Relaxed crystal structures

Sr3Sn2O7 (Cmc21), relaxed in HSE06:
{"group": "Cmc2_1", "cell": {"a": 20.636, "b": 5.744, "c": 5.729}, "sites": [["Sr", "4a", 0, 0.2468, 0.98], ["Sr", "8b", 0.1875, 0.24, 0.0283], ["Sn", "8b", 0.0982, 0.2509, 0.5056], ["O", "4a", 0, 0.3133, 0.5185], ["O", "8b", 0.1962, 0.1984, 0.4935], ["O", "8b", 0.1092, 0.4686, 0.7866], ["O", "8b", 0.0848, 0.9696, 0.7251]]}

LaSnO (P4/nmm), relaxed in HSE06:
{"group": "P4/nmm", "origin": 2, "cell": {"a": 4.074, "c": 8.427}, "sites": [["La", "2c", 0.25, 0.25, 0.1425], ["Sn", "2c", 0.25, 0.25, 0.5708], ["O", "2a", 0.75, 0.25, 0]]}

LaSnO (R-3m), relaxed in HSE06:
{"group": "R-3m", "cell": {"a": 4.226, "c": 27.197}, "sites": [["La", "6c", 0, 0, 0.3866], ["Sn", "6c", 0, 0, 0.1421], ["O", "6c", 0, 0, 0.302]]}
